Relaxed structures from a DFT study of CH3NH2 adsorbed on Co(0001)

They can include metastable forms and reference structures, such as a clean host or a free molecule. Learned potentials proposed many of the starting structures, and made any amorphous part.

A slab (CCo64H5N, net moment 103.8 μB), relaxed in rev-vdW-DF2 with the first 32 atoms held:
71
Lattice="9.913 0 0 -4.9565 8.5849 0 0 0 22.5" pbc="T T F"
Co 0 1.431 6
Co 2.478 1.431 6
Co 4.957 1.431 6
Co 7.435 1.431 6
Co -1.239 3.577 6
Co 1.239 3.577 6
Co 3.717 3.577 6
Co 6.196 3.577 6
Co -2.478 5.723 6
Co 0 5.723 6
Co 2.478 5.723 6
Co 4.957 5.723 6
Co -3.717 7.87 6
Co -1.239 7.87 6
Co 1.239 7.87 6
Co 3.717 7.87 6
Co 1.239 0.715 8.001
Co 3.717 0.715 8.001
Co 6.196 0.715 8.001
Co 8.674 0.715 8.001
Co 0 2.862 8.001
Co 2.478 2.862 8.001
Co 4.957 2.862 8.001
Co 7.435 2.862 8.001
Co -1.239 5.008 8.001
Co 1.239 5.008 8.001
Co 3.717 5.008 8.001
Co 6.196 5.008 8.001
Co -2.478 7.154 8.001
Co 0 7.154 8.001
Co 2.478 7.154 8.001
Co 4.957 7.154 8.001
Co 0.01 1.426 10.043
Co 2.485 1.423 10.037
Co 4.965 1.428 10.033
Co 7.446 1.424 10.034
Co -1.228 3.57 10.035
Co 1.246 3.57 10.036
Co 3.727 3.572 10.041
Co 6.204 3.572 10.04
Co -2.472 5.717 10.03
Co 2.49 5.716 10.032
Co 4.966 5.717 10.04
Co -3.708 7.868 10.036
Co 3.727 7.867 10.034
Co 0.01 5.74 10.059
Co -1.211 7.854 10.061
Co 1.231 7.853 10.059
Co 1.246 0.711 11.988
Co 3.713 0.729 11.966
Co 6.207 0.729 11.962
Co 8.681 0.713 11.98
Co 0.006 2.859 11.985
Co 2.484 2.858 11.985
Co 4.963 2.86 11.984
Co 7.442 2.858 11.983
Co -1.244 4.988 11.959
Co 1.256 4.987 11.964
Co 3.726 5.003 11.986
Co 6.201 5.003 11.985
Co -2.493 7.149 11.961
Co 2.504 7.146 11.962
Co 4.963 7.151 11.984
Co 0.009 7.153 12.137
N -0.064 7.104 14.222
H -0.13 6.108 14.462
H -0.973 7.515 14.464
H 6.013 0.227 14.766
H 1.972 7.287 14.759
C 1.008 7.745 15.021
H 0.83 7.633 16.103

A slab (CCo64H5N, net moment 103.7 μB), relaxed in rev-vdW-DF2 with the first 32 atoms held:
71
Lattice="9.913 0 0 -4.9565 8.5849 0 0 0 22.5" pbc="T T F"
Co 0 1.431 6
Co 2.478 1.431 6
Co 4.957 1.431 6
Co 7.435 1.431 6
Co -1.239 3.577 6
Co 1.239 3.577 6
Co 3.717 3.577 6
Co 6.196 3.577 6
Co -2.478 5.723 6
Co 0 5.723 6
Co 2.478 5.723 6
Co 4.957 5.723 6
Co -3.717 7.87 6
Co -1.239 7.87 6
Co 1.239 7.87 6
Co 3.717 7.87 6
Co 1.239 0.715 8.001
Co 3.717 0.715 8.001
Co 6.196 0.715 8.001
Co 8.674 0.715 8.001
Co 0 2.862 8.001
Co 2.478 2.862 8.001
Co 4.957 2.862 8.001
Co 7.435 2.862 8.001
Co -1.239 5.008 8.001
Co 1.239 5.008 8.001
Co 3.717 5.008 8.001
Co 6.196 5.008 8.001
Co -2.478 7.154 8.001
Co 0 7.154 8.001
Co 2.478 7.154 8.001
Co 4.957 7.154 8.001
Co 0.009 1.426 10.041
Co 2.489 1.425 10.036
Co 4.963 1.423 10.035
Co 7.444 1.425 10.04
Co -1.23 3.572 10.04
Co 1.246 3.57 10.032
Co 6.207 3.57 10.031
Co -2.469 5.721 10.035
Co 0.01 5.722 10.036
Co -3.707 7.863 10.036
Co -1.23 7.864 10.043
Co 1.245 7.862 10.036
Co 3.727 7.867 10.032
Co 3.727 3.592 10.059
Co 2.506 5.707 10.06
Co 4.948 5.707 10.059
Co 1.246 0.712 11.985
Co 3.722 0.712 11.984
Co 6.201 0.711 11.984
Co 8.68 0.712 11.985
Co 2.474 2.844 11.963
Co 4.972 2.841 11.962
Co 0.006 2.858 11.985
Co 7.444 2.856 11.982
Co -1.233 5.005 11.984
Co 1.224 5.005 11.961
Co 6.221 5.005 11.963
Co -2.473 7.152 11.984
Co 0.006 7.15 11.988
Co 2.473 7.169 11.961
Co 4.97 7.167 11.963
Co 3.726 5.003 12.135
N 3.652 5.049 14.219
H 2.732 4.662 14.46
H 3.612 6.046 14.461
H 4.727 3.311 14.758
H 5.681 4.813 14.762
C 4.705 4.378 15.019
H 4.525 4.49 16.1

A slab (CCo64H5N, net moment 103.8 μB), relaxed in rev-vdW-DF2 with the first 32 atoms held:
71
Lattice="9.913 0 0 -4.9565 8.5849 0 0 0 22.5" pbc="T T F"
Co 0 1.431 6
Co 2.478 1.431 6
Co 4.957 1.431 6
Co 7.435 1.431 6
Co -1.239 3.577 6
Co 1.239 3.577 6
Co 3.717 3.577 6
Co 6.196 3.577 6
Co -2.478 5.723 6
Co 0 5.723 6
Co 2.478 5.723 6
Co 4.957 5.723 6
Co -3.717 7.87 6
Co -1.239 7.87 6
Co 1.239 7.87 6
Co 3.717 7.87 6
Co 1.239 0.715 8.001
Co 3.717 0.715 8.001
Co 6.196 0.715 8.001
Co 8.674 0.715 8.001
Co 0 2.862 8.001
Co 2.478 2.862 8.001
Co 4.957 2.862 8.001
Co 7.435 2.862 8.001
Co -1.239 5.008 8.001
Co 1.239 5.008 8.001
Co 3.717 5.008 8.001
Co 6.196 5.008 8.001
Co -2.478 7.154 8.001
Co 0 7.154 8.001
Co 2.478 7.154 8.001
Co 4.957 7.154 8.001
Co 0.009 1.429 10.036
Co 2.488 1.429 10.037
Co -1.228 3.57 10.035
Co 1.248 3.571 10.043
Co 3.723 3.569 10.036
Co 6.204 3.575 10.03
Co -2.47 5.718 10.04
Co 0.011 5.717 10.034
Co 2.485 5.716 10.034
Co 4.966 5.718 10.041
Co -3.708 7.864 10.041
Co -1.232 7.863 10.033
Co 3.729 7.862 10.032
Co 4.984 1.414 10.061
Co 7.426 1.414 10.059
Co 1.249 7.885 10.059
Co 1.245 0.713 11.985
Co 3.704 0.713 11.966
Co 8.7 0.711 11.964
Co 0.005 2.858 11.985
Co 2.485 2.858 11.988
Co 4.953 2.877 11.961
Co 7.449 2.875 11.96
Co -1.233 5.003 11.983
Co 1.245 5.003 11.98
Co 3.723 5.004 11.984
Co 6.202 5.005 11.985
Co -2.474 7.149 11.984
Co -0.006 7.137 11.961
Co 2.498 7.136 11.963
Co 4.965 7.15 11.986
Co 6.201 0.708 12.137
N 6.205 0.794 14.222
H 7.068 1.293 14.467
H 5.434 1.428 14.461
H 1.983 7.474 14.769
H 0.21 7.616 14.754
C 1.142 8.134 15.021
H 1.15 8.344 16.102

A slab (CCo64H5N, net moment 103.8 μB), relaxed in rev-vdW-DF2 with the first 32 atoms held:
71
Lattice="9.913 0 0 -4.9565 8.5849 0 0 0 22.5" pbc="T T F"
Co 0 1.431 6
Co 2.478 1.431 6
Co 4.957 1.431 6
Co 7.435 1.431 6
Co -1.239 3.577 6
Co 1.239 3.577 6
Co 3.717 3.577 6
Co 6.196 3.577 6
Co -2.478 5.723 6
Co 0 5.723 6
Co 2.478 5.723 6
Co 4.957 5.723 6
Co -3.717 7.87 6
Co -1.239 7.87 6
Co 1.239 7.87 6
Co 3.717 7.87 6
Co 1.239 0.715 8.001
Co 3.717 0.715 8.001
Co 6.196 0.715 8.001
Co 8.674 0.715 8.001
Co 0 2.862 8.001
Co 2.478 2.862 8.001
Co 4.957 2.862 8.001
Co 7.435 2.862 8.001
Co -1.239 5.008 8.001
Co 1.239 5.008 8.001
Co 3.717 5.008 8.001
Co 6.196 5.008 8.001
Co -2.478 7.154 8.001
Co 0 7.154 8.001
Co 2.478 7.154 8.001
Co 4.957 7.154 8.001
Co 0.008 1.423 10.035
Co 2.489 1.426 10.041
Co 4.966 1.425 10.04
Co 7.447 1.424 10.035
Co 1.252 3.569 10.031
Co 3.727 3.571 10.04
Co 6.204 3.571 10.032
Co 2.489 5.721 10.034
Co 4.968 5.722 10.037
Co -3.71 7.861 10.038
Co -1.23 7.866 10.032
Co 1.251 7.863 10.035
Co 3.727 7.864 10.043
Co -1.229 3.592 10.058
Co -2.45 5.707 10.061
Co -0.009 5.706 10.058
Co 1.246 0.711 11.986
Co 3.725 0.712 11.985
Co 6.203 0.711 11.984
Co 8.682 0.711 11.984
Co 0.02 2.841 11.963
Co 7.434 2.842 11.962
Co 2.487 2.857 11.987
Co 4.961 2.856 11.981
Co 1.27 5.004 11.959
Co 3.725 5.005 11.984
Co 6.184 5.005 11.965
Co -2.479 7.168 11.966
Co 0.018 7.167 11.959
Co 2.486 7.151 11.985
Co 4.965 7.151 11.988
Co -1.234 5.002 12.135
N -1.133 5.037 14.218
H -0.204 4.663 14.444
H -1.105 6.033 14.467
H 7.741 3.279 14.76
H 6.762 4.764 14.786
C -2.165 4.344 15.028
H -1.972 4.451 16.107
